Relaxed point defects in CsAlTe2 (C2/c)

Each is one defect in a periodic cell, named by the atoms that it adds and removes. Nearby atoms may have rearranged, and its site needn't be the most stable one. Unless it was free, the lattice is the bulk crystal's, which may come from another functional.

One Te vacancy (Al12Cs12Te23, charge +2), relaxed in r2SCAN:
47
Lattice="0 13.4689 0 1.2673 6.7344 -12.0168 -12.4796 6.7344 -0.1519" pbc="T T T"
Te -1.707 15.019 -11.506
Te -5.709 21.606 -11.43
Al -3.655 13.467 -10.655
Al -7.729 20.167 -10.56
Cs -7.463 11.45 -10.521
Cs 0.518 11.843 -10.502
Cs -3.887 18.259 -10.517
Al 0.196 19.741 -10.391
Te -5.696 14.871 -9.764
Te -1.242 8.226 -9.732
Te -9.693 21.705 -9.724
Te -3.038 11.998 -8.568
Te -11.076 12.07 -8.556
Te -7.155 18.776 -8.407
Cs -4.957 8.562 -7.563
Al -4.989 13.503 -7.625
Cs -0.816 15.308 -7.574
Al -9.114 20.306 -7.578
Al -0.63 6.859 -7.492
Cs -8.965 15.42 -7.419
Te -6.907 11.992 -6.654
Te -11.085 18.809 -6.675
Te -2.583 18.785 -6.727
Te -8.493 8.296 -5.463
Te -4.335 14.968 -5.544
Te -0.052 8.262 -5.393
Cs -2.327 11.582 -4.772
Al -2.04 6.727 -4.564
Al -6.266 13.462 -4.569
Cs -6.157 18.393 -4.643
Al -10.405 20.242 -4.613
Cs -10.381 11.684 -4.516
Te -4.044 8.203 -3.75
Te -8.197 14.971 -3.608
Te -0.033 14.911 -3.542
Te -5.595 12.04 -2.459
Te -1.485 5.29 -2.437
Te -9.754 18.794 -2.424
Al -12.002 19.831 -2.046
Cs -7.405 8.653 -1.685
Al -3.474 6.797 -1.606
Cs -11.697 15.197 -1.628
Cs -3.657 15.383 -1.617
Al -7.601 13.463 -1.541
Te -5.476 5.31 -0.775
Te -1.342 11.82 -0.622
Te -9.55 11.924 -0.627

One Te vacancy (Al12Cs12Te23, charge -2), relaxed in r2SCAN:
47
Lattice="0 13.4689 0 1.2673 6.7344 -12.0168 -12.4796 6.7344 -0.1519" pbc="T T T"
Te -1.671 14.903 -11.488
Te -5.785 21.633 -11.503
Al -11.175 13.405 -10.833
Cs 0.568 11.665 -10.561
Al -3.62 13.387 -10.591
Cs -3.189 18.529 -10.649
Al -7.732 20.105 -10.59
Cs -7.905 11.531 -10.53
Te -0.83 8.195 -9.685
Te -5.6 14.893 -9.726
Te -9.744 21.553 -9.738
Te -7.079 18.707 -8.476
Te -2.973 12.014 -8.441
Te -11.222 11.719 -8.243
Cs -9.332 15.138 -7.816
Al -0.602 6.669 -7.568
Cs -4.87 8.587 -7.62
Al -4.967 13.506 -7.578
Cs -0.861 15.347 -7.622
Al -9.074 20.184 -7.579
Te -2.795 18.831 -6.777
Te -6.907 11.976 -6.697
Te -10.948 18.619 -6.656
Te -8.478 8.214 -5.52
Te -4.407 14.977 -5.473
Te -0.204 8.196 -5.399
Al -2.172 6.686 -4.605
Al -6.334 13.437 -4.593
Al -10.53 20.249 -4.577
Cs -10.551 11.515 -4.549
Cs -2.081 11.648 -4.457
Cs -6.589 18.323 -4.504
Te -0.14 14.944 -3.987
Te -4.186 8.133 -3.705
Te -8.368 14.86 -3.723
Te -1.532 5.28 -2.463
Te -5.682 12.034 -2.466
Te -9.898 19.106 -2.318
Cs -11.799 15.527 -1.688
Al -3.531 6.724 -1.586
Cs -7.598 8.616 -1.583
Al -7.694 13.469 -1.597
Cs -3.191 15.243 -1.521
Al -11.947 7.358 -1.385
Te -5.459 5.181 -0.674
Te -9.653 11.951 -0.693
Te -1.293 11.97 -0.701

One Te vacancy (Al12Cs12Te23, charge +1, atomic moments summing to 0.4 μB), loosely relaxed in r2SCAN:
47
Lattice="0 13.4689 0 1.2673 6.7344 -12.0168 -12.4796 6.7344 -0.1519" pbc="T T T"
Te -1.686 14.943 -11.49
Te -5.754 21.598 -11.424
Al 0.512 6.459 -10.813
Al -3.645 13.422 -10.645
Cs -7.541 11.488 -10.532
Cs 0.557 11.775 -10.514
Cs -3.719 18.313 -10.539
Al -7.747 20.135 -10.525
Te -1.133 8.25 -9.903
Te -5.662 14.884 -9.763
Te -9.714 21.65 -9.662
Te -11.047 12.135 -8.777
Te -3.024 12.002 -8.525
Te -7.144 18.767 -8.367
Al -0.583 6.86 -7.704
Cs -4.911 8.562 -7.581
Al -4.988 13.505 -7.617
Cs -0.737 15.33 -7.526
Cs -9.014 15.384 -7.514
Al -9.12 20.275 -7.493
Te -2.543 18.799 -6.832
Te -6.909 11.988 -6.659
Te -11.074 18.79 -6.548
Te -0.073 8.247 -5.531
Te -4.36 14.981 -5.535
Te -8.531 8.244 -5.366
Al -2.036 6.728 -4.652
Cs -2.203 11.643 -4.674
Cs -10.447 11.65 -4.604
Al -6.287 13.454 -4.57
Cs -6.252 18.393 -4.591
Al -10.473 20.222 -4.418
Te -4.034 8.2 -3.778
Te -8.244 14.942 -3.618
Te 0.008 14.956 -3.33
Te -1.479 5.312 -2.5
Te -5.647 12.017 -2.467
Te -9.851 18.842 -2.225
Cs -11.743 15.251 -1.651
Al -3.47 6.788 -1.633
Cs -7.487 8.616 -1.621
Cs -3.607 15.336 -1.632
Al -12.068 20.006 -1.552
Al -7.637 13.451 -1.538
Te -5.446 5.267 -0.773
Te -1.567 11.699 -0.762
Te -9.587 11.914 -0.61

One Te vacancy (Al12Cs12Te23, charge -1, atomic moments summing to 0.4 μB), loosely relaxed in r2SCAN:
47
Lattice="0 13.4689 0 1.2673 6.7344 -12.0168 -12.4796 6.7344 -0.1519" pbc="T T T"
Te -1.678 14.928 -11.48
Te -5.805 21.635 -11.493
Al 1.039 6.635 -10.747
Cs -7.852 11.594 -10.583
Al -3.616 13.398 -10.6
Cs -3.408 18.44 -10.601
Al -7.742 20.105 -10.577
Cs 0.565 11.691 -10.528
Te -0.966 8.21 -9.758
Te -5.616 14.895 -9.747
Te -9.724 21.589 -9.721
Te -11.198 11.863 -8.437
Te -2.968 12.039 -8.446
Te -7.1 18.716 -8.448
Cs -9.216 15.24 -7.722
Al -0.625 6.735 -7.615
Cs -4.867 8.578 -7.623
Al -4.969 13.522 -7.592
Al -9.082 20.216 -7.562
Cs -0.757 15.344 -7.514
Te -2.726 18.804 -6.766
Te -6.9 11.983 -6.704
Te -10.994 18.688 -6.638
Te -8.475 8.217 -5.479
Te -0.18 8.221 -5.45
Te -4.405 14.996 -5.489
Al -2.132 6.699 -4.607
Cs -10.509 11.586 -4.628
Al -6.33 13.444 -4.597
Cs -2.111 11.671 -4.53
Cs -6.436 18.353 -4.537
Al -10.488 20.233 -4.527
Te -4.141 8.154 -3.717
Te -8.342 14.888 -3.703
Te -0.022 14.973 -3.713
Te -1.512 5.292 -2.462
Te -5.685 12.026 -2.483
Te -9.859 18.977 -2.312
Cs -11.791 15.402 -1.683
Al -3.507 6.747 -1.587
Cs -7.576 8.593 -1.611
Al -7.686 13.463 -1.59
Cs -3.344 15.237 -1.541
Al -11.947 20.476 -1.364
Te -5.439 5.194 -0.687
Te -9.63 11.925 -0.673
Te -1.398 11.859 -0.714

One Al vacancy (Al11Cs12Te24, charge -3), loosely relaxed in r2SCAN:
47
Lattice="0 13.4689 0 1.2673 6.7344 -12.0168 -12.4796 6.7344 -0.1519" pbc="T T T"
Te -9.854 15.11 -11.783
Te -5.852 21.812 -11.504
Te -1.542 14.865 -11.426
Al -7.745 20.205 -10.657
Cs -8.463 11.705 -10.623
Cs -2.888 18.463 -10.582
Cs 0.57 11.476 -10.519
Al -3.571 13.449 -10.54
Te -9.815 21.569 -9.783
Te -5.501 15.018 -9.697
Te -1.475 8.359 -9.424
Te -7.099 18.751 -8.567
Te -2.936 12.111 -8.38
Te -11.361 11.819 -8.245
Cs -9.484 15.165 -7.949
Cs -4.838 8.612 -7.651
Al -9.084 20.202 -7.663
Al -0.758 6.744 -7.588
Al -4.914 13.612 -7.561
Cs -0.775 15.33 -7.431
Te -11.005 18.663 -6.754
Te -6.88 12.08 -6.72
Te -2.866 18.766 -6.643
Te -8.446 8.182 -5.567
Te -4.298 14.991 -5.404
Te -0.206 8.174 -5.338
Al -2.174 6.673 -4.55
Cs -10.488 11.588 -4.566
Cs -2.125 11.589 -4.576
Al -6.276 13.483 -4.582
Cs -6.306 18.351 -4.598
Al -10.405 20.135 -4.637
Te -8.289 14.963 -3.797
Te 0.084 14.871 -3.702
Te -4.163 8.152 -3.626
Te -9.696 18.773 -2.54
Te -1.54 5.233 -2.422
Te -5.652 12.13 -2.413
Cs -11.765 15.326 -1.763
Al -7.657 13.632 -1.611
Al -11.81 20.202 -1.592
Al -3.496 6.731 -1.522
Cs -7.716 8.605 -1.522
Cs -3.034 15.176 -1.232
Te -1.169 11.773 -0.907
Te -9.602 12.087 -0.783
Te -5.444 5.236 -0.611

One Al vacancy (Al11Cs12Te24, charge -2, atomic moments summing to 0.5 μB), relaxed in r2SCAN:
47
Lattice="0 13.4689 0 1.2673 6.7344 -12.0168 -12.4796 6.7344 -0.1519" pbc="T T T"
Te -10.412 15.026 -11.594
Te -1.638 14.898 -11.483
Te -5.805 21.741 -11.495
Cs -8.381 11.746 -10.576
Al -3.614 13.408 -10.603
Cs -2.93 18.513 -10.615
Al -7.721 20.175 -10.597
Cs 0.568 11.748 -10.527
Te -5.598 14.897 -9.718
Te -9.748 21.603 -9.731
Te -0.899 8.277 -9.602
Te -2.932 12.047 -8.462
Te -7.091 18.742 -8.496
Te -11.215 11.72 -8.132
Cs -9.397 15.188 -7.808
Cs -4.831 8.635 -7.699
Al -0.564 6.683 -7.561
Al -4.933 13.518 -7.583
Al -9.062 20.228 -7.596
Cs -0.801 15.345 -7.416
Te -2.809 18.883 -6.777
Te -6.865 11.989 -6.69
Te -10.992 18.71 -6.668
Te -8.427 8.211 -5.499
Te -4.319 14.961 -5.461
Te -0.194 8.235 -5.385
Cs -2.171 11.597 -4.658
Al -2.171 6.735 -4.609
Al -6.276 13.444 -4.582
Cs -6.321 18.347 -4.6
Al -10.404 20.203 -4.57
Cs -10.445 11.592 -4.49
Te -4.175 8.183 -3.695
Te -8.273 14.933 -3.747
Te 0.061 14.923 -3.651
Te -1.545 5.279 -2.495
Te -5.65 12.082 -2.421
Te -9.739 18.915 -2.391
Cs -11.733 15.349 -1.771
Al -3.521 6.748 -1.592
Al -7.653 13.552 -1.588
Al -12.001 20.146 -1.606
Cs -7.647 8.644 -1.516
Cs -3.143 15.212 -1.38
Te -1.323 11.685 -1.023
Te -5.453 5.213 -0.689
Te -9.614 12.027 -0.706

One interstitial Te atom (Al12Cs12Te25, charge -2), loosely relaxed in r2SCAN:
49
Lattice="0 13.4689 0 1.2673 6.7344 -12.0168 -12.4796 6.7344 -0.1519" pbc="T T T"
Te -1.588 14.96 -11.526
Te -5.787 21.737 -11.489
Te -9.992 14.915 -11.412
Al -3.723 13.536 -10.856
Cs -7.598 11.692 -10.631
Cs -3.61 18.359 -10.619
Al 0.495 6.64 -10.477
Al -7.727 20.272 -10.534
Cs 0.452 11.64 -10.422
Te -5.604 14.973 -9.867
Te -9.718 21.758 -9.671
Te -1.435 8.146 -9.563
Te -3.173 11.906 -8.959
Te -11.445 11.699 -8.714
Te -6.994 18.891 -8.428
Al -0.77 6.559 -7.572
Cs -8.85 15.403 -7.581
Al -8.985 20.361 -7.598
Al -4.892 13.306 -7.469
Cs -4.83 8.841 -7.394
Cs -1.334 15.024 -7.316
Te -7.208 12.073 -6.907
Te -10.936 18.826 -6.741
Te -2.809 18.682 -6.624
Te -5.165 15.507 -5.949
Te 0.2 7.739 -5.442
Te -8.398 8.274 -5.435
Te -3.65 12.246 -5.314
Al -6.126 13.276 -4.743
Al -10.372 20.251 -4.59
Al -1.97 6.55 -4.532
Cs -10.124 11.596 -4.466
Cs -6.385 18.643 -4.529
Cs -0.801 10.88 -4.002
Te -3.744 8.289 -3.706
Te -8.318 14.894 -3.665
Te 0.158 15.029 -3.572
Te -9.898 18.768 -2.454
Te -1.438 5.163 -2.355
Te -6.029 11.916 -2.404
Cs -3.703 15.126 -2.192
Al -3.408 6.763 -1.624
Al -11.85 20.33 -1.576
Cs -7.832 8.627 -1.487
Al -7.839 13.533 -1.533
Cs -11.763 15.196 -1.473
Te -5.54 5.387 -1.004
Te -1.406 12.12 -0.673
Te -9.818 12.059 -0.509

One interstitial Te atom (Al12Cs12Te25, charge -1, atomic moments summing to 0.6 μB), loosely relaxed in r2SCAN:
49
Lattice="0 13.4689 0 1.2673 6.7344 -12.0168 -12.4796 6.7344 -0.1519" pbc="T T T"
Te -9.982 14.971 -11.51
Te -1.773 14.871 -11.423
Te -5.854 21.641 -11.432
Cs -8.168 11.286 -10.76
Al -3.685 13.177 -10.762
Al -7.852 20.142 -10.619
Cs 0.427 11.58 -10.476
Cs -3.92 18.044 -10.465
Al 0.641 6.66 -10.4
Te -6.054 14.219 -10.421
Te -9.955 21.521 -9.815
Te -1.354 8.124 -9.499
Te -3.068 11.998 -8.497
Te -7.21 18.78 -8.489
Te -11.167 12.003 -8.425
Al -5.186 13.484 -8.013
Al -9.215 20.223 -7.661
Cs -8.901 15.296 -7.608
Cs -4.906 8.539 -7.537
Al -0.632 6.783 -7.386
Cs -0.988 15.249 -7.405
Te -4.906 15.909 -7.311
Te -11.127 18.703 -6.723
Te -6.772 12.001 -6.554
Te -2.586 18.778 -6.522
Te -8.516 8.208 -5.601
Te 0.03 8.248 -5.317
Cs -10.341 11.623 -4.613
Te -3.829 14.692 -4.602
Cs -6.117 18.21 -4.555
Al -10.439 20.151 -4.639
Al -1.946 6.743 -4.447
Al -6.034 13.385 -4.414
Cs -1.974 11.471 -4.347
Te -8.119 14.85 -3.669
Te -4.004 8.157 -3.639
Te 0.141 14.923 -3.518
Te -9.769 18.714 -2.545
Te -1.266 5.335 -2.344
Te -5.669 11.843 -2.285
Cs -7.611 8.484 -1.888
Cs -11.631 15.248 -1.662
Al -3.377 6.676 -1.557
Al -11.736 20.196 -1.584
Al -7.618 13.416 -1.537
Cs -3.328 15.102 -1.102
Te -5.203 4.942 -0.861
Te -9.616 11.917 -0.702
Te -1.11 11.849 -0.458

One interstitial Te atom (Al12Cs12Te25, charge -3, atomic moments summing to 0.3 μB), relaxed in r2SCAN:
49
Lattice="0 13.4689 0 1.2673 6.7344 -12.0168 -12.4796 6.7344 -0.1519" pbc="T T T"
Te -1.58 14.943 -11.53
Te -5.805 21.726 -11.5
Te -9.989 14.92 -11.416
Al -3.712 13.512 -10.872
Cs -7.641 11.673 -10.623
Cs -3.639 18.35 -10.605
Al 0.503 6.646 -10.471
Al -7.741 20.27 -10.534
Cs 0.433 11.612 -10.439
Te -5.576 14.955 -9.854
Te -9.709 21.771 -9.665
Te -1.421 8.147 -9.531
Te -3.132 11.888 -8.991
Te -11.424 11.698 -8.714
Te -6.975 18.917 -8.425
Al -0.747 6.55 -7.555
Cs -8.788 15.492 -7.55
Al -8.988 20.367 -7.589
Al -4.89 13.305 -7.473
Cs -4.872 8.931 -7.331
Cs -1.43 14.981 -7.193
Te -7.23 12.067 -6.933
Te -10.977 18.852 -6.788
Te -2.791 18.691 -6.607
Te -5.176 15.559 -5.986
Te 0.28 7.688 -5.432
Te -8.38 8.263 -5.413
Te -3.664 12.217 -5.28
Al -6.149 13.287 -4.732
Cs -6.345 18.674 -4.606
Al -10.39 20.252 -4.603
Al -1.933 6.567 -4.524
Cs -10.076 11.542 -4.473
Cs -0.796 10.893 -4.029
Te -3.713 8.315 -3.71
Te -8.313 14.901 -3.646
Te 0.156 15.069 -3.574
Te -1.476 5.132 -2.356
Te -6.044 11.845 -2.351
Cs -3.667 15.067 -2.356
Te -9.908 18.776 -2.444
Al -3.403 6.773 -1.64
Al -11.86 20.34 -1.586
Al -7.84 13.492 -1.533
Cs -11.76 15.185 -1.476
Cs -7.865 8.659 -1.449
Te -5.565 5.423 -1.041
Te -1.442 12.155 -0.671
Te -9.828 12.027 -0.496

One interstitial Cs atom (Al12Cs13Te24, charge +1), loosely relaxed in r2SCAN:
49
Lattice="0 13.4689 0 1.2673 6.7344 -12.0168 -12.4796 6.7344 -0.1519" pbc="T T T"
Te -1.857 14.808 -11.745
Te -9.76 15.135 -11.535
Te -5.873 21.709 -11.463
Al -3.665 13.256 -10.644
Cs -3.934 18.382 -10.576
Al -7.767 20.141 -10.565
Cs -7.759 11.598 -10.539
Cs 0.508 11.587 -10.515
Al 0.794 6.979 -10.391
Te -5.557 14.801 -9.697
Te -1.379 8.198 -9.6
Te -9.794 21.54 -9.63
Cs -0.366 16.863 -9.383
Te -3.032 11.86 -8.501
Te -7.034 18.844 -8.403
Te -10.754 12.687 -8.293
Cs -4.883 8.5 -7.579
Al -4.981 13.361 -7.569
Cs -8.62 15.496 -7.454
Al -9.104 20.177 -7.481
Al -0.611 6.935 -7.429
Cs -1.041 14.509 -6.832
Te -2.399 18.583 -6.736
Te -6.883 11.819 -6.637
Te -10.924 18.525 -6.556
Te -4.464 14.861 -5.451
Te -8.525 8.179 -5.405
Te -0.245 8.273 -5.225
Al -2.11 6.563 -4.551
Cs -10.528 11.541 -4.554
Al -6.367 13.3 -4.541
Cs -6.455 18.214 -4.544
Al -10.401 20.06 -4.478
Cs -2.344 11.361 -4.159
Te -4.277 7.867 -3.845
Te -8.345 14.803 -3.687
Te 0.082 14.805 -3.441
Te -1.536 5.109 -2.443
Te -5.693 11.975 -2.376
Te -9.733 18.682 -2.343
Al -3.636 6.482 -1.715
Cs -7.516 8.498 -1.565
Cs -11.725 15.196 -1.61
Al -7.688 13.476 -1.532
Cs -3.482 15.211 -1.503
Al -11.635 20.245 -1.472
Te -5.548 5.015 -0.693
Te -9.599 11.928 -0.631
Te -1.114 12.05 -0.359

One interstitial Al atom (Al13Cs12Te24, charge +3), relaxed in r2SCAN:
49
Lattice="0 13.4689 0 1.2673 6.7344 -12.0168 -12.4796 6.7344 -0.1519" pbc="T T T"
Te -1.562 14.765 -11.822
Te -10.114 15.052 -11.557
Te -5.808 21.703 -11.459
Al -3.528 13.414 -10.678
Cs -7.738 11.736 -10.633
Cs -3.605 18.372 -10.57
Al -7.721 20.126 -10.623
Cs 0.623 11.632 -10.535
Al 0.558 6.672 -10.413
Te -9.658 21.68 -9.807
Te -5.358 15.043 -9.708
Te -1.421 8.014 -9.284
Te -10.999 11.975 -8.533
Te -2.792 12.074 -8.519
Te -7.057 18.761 -8.48
Cs -0.516 15.23 -8.044
Cs -5.082 8.726 -7.684
Al -4.672 13.633 -7.651
Cs -8.959 15.364 -7.662
Al -9.073 20.245 -7.704
Al -0.428 6.623 -7.346
Te -11.066 18.709 -6.862
Te -6.604 12.236 -6.611
Te -2.422 18.344 -6.563
Te -8.573 8.305 -5.611
Te -4.243 15.15 -5.329
Te -0.046 8.031 -5.176
Al -10.521 20.24 -4.869
Cs -10.159 11.675 -4.614
Cs -6.626 18.423 -4.594
Al -2.125 6.643 -4.547
Cs -2.134 11.5 -4.542
Al -2.135 16.609 -4.545
Al -6.219 13.505 -4.372
Te -4.22 8.006 -3.911
Te -0.076 15.085 -3.772
Te -8.197 15.003 -3.64
Te -10.123 18.981 -2.627
Te -1.805 4.887 -2.527
Te -5.633 11.999 -2.371
Al -3.809 6.617 -1.735
Cs -7.742 8.626 -1.586
Cs -11.635 15.449 -1.554
Al -12.063 20.357 -1.582
Al -7.648 13.51 -1.535
Cs -3.694 15.224 -1.038
Te -5.701 5.223 -0.683
Te -9.634 11.996 -0.735
Te -1.431 12.036 -0.541

One interstitial Al atom (Al13Cs12Te24, charge +2, atomic moments summing to 0.4 μB), relaxed in r2SCAN:
49
Lattice="0 13.4689 0 1.2673 6.7344 -12.0168 -12.4796 6.7344 -0.1519" pbc="T T T"
Te -1.619 14.911 -11.62
Te -10.137 15.041 -11.546
Te -5.805 21.697 -11.503
Cs -7.739 11.68 -10.683
Al -3.573 13.411 -10.673
Cs -3.661 18.302 -10.599
Al -7.722 20.138 -10.636
Cs 0.573 11.652 -10.462
Al 0.528 6.641 -10.45
Te -5.534 14.921 -9.791
Te -9.68 21.663 -9.792
Te -1.49 7.966 -9.377
Te -11.081 11.949 -8.552
Te -2.908 12.003 -8.553
Te -7.066 18.759 -8.494
Cs -0.594 15.181 -7.854
Cs -5.043 8.649 -7.654
Al -4.86 13.511 -7.698
Cs -8.968 15.331 -7.67
Al -9.065 20.249 -7.679
Al -0.506 6.633 -7.381
Te -11.038 18.714 -6.806
Te -6.793 12.071 -6.687
Te -2.447 18.4 -6.402
Te -8.53 8.282 -5.578
Te -4.275 15 -5.537
Te -0.011 8.167 -5.32
Al -10.489 20.243 -4.792
Cs -2.152 11.594 -4.581
Cs -10.238 11.679 -4.623
Cs -6.46 18.385 -4.605
Al -2.006 6.761 -4.475
Al -6.237 13.476 -4.54
Al -2.25 16.729 -4.258
Te -4.109 8.11 -3.808
Te -8.21 14.975 -3.706
Te -0.068 15.075 -3.728
Te -10.053 18.948 -2.581
Te -5.636 12.023 -2.463
Te -1.446 5.245 -2.358
Al -3.598 6.729 -1.638
Cs -7.686 8.613 -1.623
Al -7.638 13.507 -1.597
Cs -11.679 15.387 -1.588
Al -12.027 20.357 -1.611
Cs -3.64 15.23 -1.121
Te -5.525 5.231 -0.761
Te -9.603 11.982 -0.735
Te -1.403 12.013 -0.593

Te in place of one Cs atom (Al12Cs11Te25, charge +1), loosely relaxed in r2SCAN:
48
Lattice="0 13.4689 0 1.2673 6.7344 -12.0168 -12.4796 6.7344 -0.1519" pbc="T T T"
Te 1.154 13.176 -11.775
Te -9.998 14.963 -11.502
Te -5.938 21.72 -11.487
Te -1.399 14.681 -11.349
Cs -7.78 11.725 -10.579
Al -7.776 20.107 -10.605
Al 0.568 6.646 -10.497
Cs -3.572 18.389 -10.549
Al -3.414 13.142 -10.433
Te -9.931 21.478 -9.813
Te -5.227 14.879 -9.674
Te -1.466 8.053 -9.625
Te -11.33 11.888 -8.554
Te -7.17 18.657 -8.54
Te -2.865 11.841 -8.271
Cs -9.287 15.351 -7.744
Al -9.224 20.034 -7.631
Al -0.838 6.634 -7.531
Cs -4.887 8.527 -7.495
Al -4.819 13.431 -7.504
Cs -0.829 15.186 -7.396
Te -6.902 12.021 -6.748
Te -11.149 18.632 -6.631
Te -2.734 18.608 -6.466
Te -8.525 8.205 -5.713
Te -0.244 8.207 -5.502
Te -4.312 14.868 -5.349
Cs -10.408 11.606 -4.756
Al -6.343 13.408 -4.595
Cs -6.318 18.319 -4.62
Al -10.434 20.201 -4.65
Al -2.09 6.708 -4.47
Cs -2.237 11.634 -4.413
Te -8.308 14.968 -3.818
Te 0.091 14.952 -3.574
Te -4.096 8.127 -3.522
Te -9.6 18.995 -2.468
Te -5.911 12.006 -2.398
Te -1.408 5.21 -2.326
Cs -11.619 15.793 -2.221
Al -7.822 13.626 -1.633
Al -11.75 20.268 -1.609
Al -3.499 6.611 -1.497
Cs -7.652 8.581 -1.487
Cs -3.321 15.29 -1.407
Te -9.785 11.998 -0.732
Te -5.411 5.113 -0.583
Te -1.225 11.949 -0.629

Te in place of one Cs atom (Al12Cs11Te25, charge -1), relaxed in r2SCAN:
48
Lattice="0 13.4689 0 1.2673 6.7344 -12.0168 -12.4796 6.7344 -0.1519" pbc="T T T"
Te -9.991 14.925 -11.583
Te -5.637 21.696 -11.507
Te -1.521 14.681 -11.423
Cs -7.689 11.747 -10.656
Te 0.12 12.624 -10.687
Al -3.679 13.315 -10.557
Cs -3.564 18.439 -10.567
Al 0.555 6.683 -10.492
Al -7.618 20.24 -10.541
Te -5.537 14.989 -9.747
Te -1.364 8.228 -9.609
Te -9.311 21.949 -9.525
Te -11.297 11.988 -8.524
Te -3.096 11.997 -8.415
Te -7.036 18.76 -8.435
Cs -9.248 15.413 -7.754
Cs -5.033 8.635 -7.582
Al -5.021 13.55 -7.575
Cs -0.607 15.135 -7.622
Al -0.809 6.756 -7.538
Al -8.991 20.285 -7.548
Te -10.975 18.764 -6.751
Te -7.049 12.11 -6.726
Te -2.795 18.712 -6.72
Te -4.339 14.945 -5.454
Te -8.434 8.182 -5.357
Te -0.218 8.212 -5.423
Al -2.197 6.69 -4.616
Cs -10.488 11.635 -4.584
Al -6.324 13.457 -4.586
Cs -6.323 18.309 -4.601
Al -10.412 20.098 -4.586
Cs -2.11 11.624 -4.532
Te -4.173 8.193 -3.688
Te -8.299 14.918 -3.676
Te 0.065 14.856 -3.601
Te -1.54 5.258 -2.545
Te -5.64 12.006 -2.502
Te -9.879 18.625 -2.473
Al -3.526 6.656 -1.673
Cs -7.755 8.597 -1.572
Al -7.591 13.504 -1.565
Al -11.83 20.155 -1.623
Cs -11.797 15.113 -1.419
Cs -3.278 15.45 -1.367
Te -5.545 5.268 -0.736
Te -1.329 11.929 -0.572
Te -9.529 12.033 -0.601

Te in place of one Cs atom (Al12Cs11Te25, charge -3), relaxed in r2SCAN:
48
Lattice="0 13.4689 0 1.2673 6.7344 -12.0168 -12.4796 6.7344 -0.1519" pbc="T T T"
Te -2.182 15.324 -11.822
Te -9.94 14.668 -11.663
Te -5.624 21.628 -11.548
Cs -7.548 11.716 -10.727
Al -3.685 13.497 -10.696
Al 0.598 6.456 -10.524
Te 0.668 12.004 -10.468
Cs -3.81 18.404 -10.507
Al -7.624 20.221 -10.513
Te -5.702 14.897 -9.691
Te -1.428 7.832 -9.562
Te -9.119 22.067 -9.413
Te -2.973 12.07 -8.629
Te -11.082 11.928 -8.519
Cs -0.463 15.048 -8.442
Cs -10.058 16.123 -8.445
Te -7.082 18.79 -8.338
Cs -4.938 8.63 -7.729
Al -5.004 13.408 -7.619
Al -0.68 6.521 -7.48
Al -9.01 20.363 -7.453
Te -6.92 11.845 -6.713
Te -11.162 19.082 -6.747
Te -2.565 18.409 -6.606
Te -0.162 8.203 -5.537
Te -4.342 14.79 -5.479
Te -8.383 8.179 -5.231
Al -2.142 6.7 -4.692
Cs -10.5 11.616 -4.617
Cs -2.16 11.635 -4.571
Al -6.304 13.286 -4.603
Cs -6.337 18.118 -4.575
Al -10.445 20.184 -4.516
Te -4.255 8.094 -3.995
Te -8.302 14.733 -3.714
Te -0.011 14.864 -3.52
Te -9.897 18.507 -2.553
Te -1.399 5.639 -2.456
Te -5.643 11.828 -2.516
Al -3.579 6.874 -1.754
Al -11.87 19.991 -1.699
Al -7.569 13.368 -1.582
Cs -7.617 8.577 -1.501
Te -5.454 5.271 -0.821
Cs -12.041 14.992 -0.782
Cs -2.342 2.732 -0.639
Te -1.387 11.829 -0.633
Te -9.561 12.001 -0.534

Te in place of one Cs atom (Al12Cs11Te25, charge -2, atomic moments summing to 0.5 μB), relaxed in r2SCAN:
48
Lattice="0 13.4689 0 1.2673 6.7344 -12.0168 -12.4796 6.7344 -0.1519" pbc="T T T"
Te -1.959 15.256 -11.665
Te -10.013 14.747 -11.648
Te -5.678 21.656 -11.619
Cs -7.544 11.7 -10.729
Al -3.627 13.508 -10.668
Cs -3.771 18.426 -10.592
Al 0.522 6.529 -10.54
Al -7.617 20.228 -10.522
Te 0.857 11.777 -10.443
Te -5.654 14.917 -9.717
Te -1.486 7.938 -9.607
Te -9.198 22.012 -9.434
Te -2.979 12.062 -8.586
Te -11.192 11.947 -8.549
Te -6.982 18.802 -8.373
Cs -0.486 15.045 -8.085
Cs -9.491 15.692 -8.092
Cs -4.917 8.623 -7.698
Al -4.999 13.459 -7.621
Al -0.752 6.619 -7.515
Al -8.96 20.303 -7.48
Te -6.962 11.923 -6.796
Te -11.013 18.857 -6.783
Te -2.623 18.514 -6.589
Te -0.222 8.291 -5.568
Te -4.402 14.829 -5.466
Te -8.393 8.141 -5.258
Al -2.144 6.767 -4.657
Cs -10.564 11.567 -4.636
Cs -2.212 11.65 -4.557
Al -6.386 13.313 -4.64
Al -10.426 20.091 -4.564
Cs -6.329 18.17 -4.547
Te -4.251 8.151 -3.895
Te -8.408 14.753 -3.78
Te 0.023 14.819 -3.616
Te -5.797 11.832 -2.554
Te -9.925 18.51 -2.51
Te -1.365 5.666 -2.434
Al -3.528 6.921 -1.684
Al -11.89 20.031 -1.69
Al -7.684 13.404 -1.63
Cs -7.716 8.544 -1.5
Cs -11.903 15.154 -0.984
Cs -2.498 2.592 -0.872
Te -5.416 5.302 -0.787
Te -1.461 11.91 -0.665
Te -9.618 11.998 -0.528
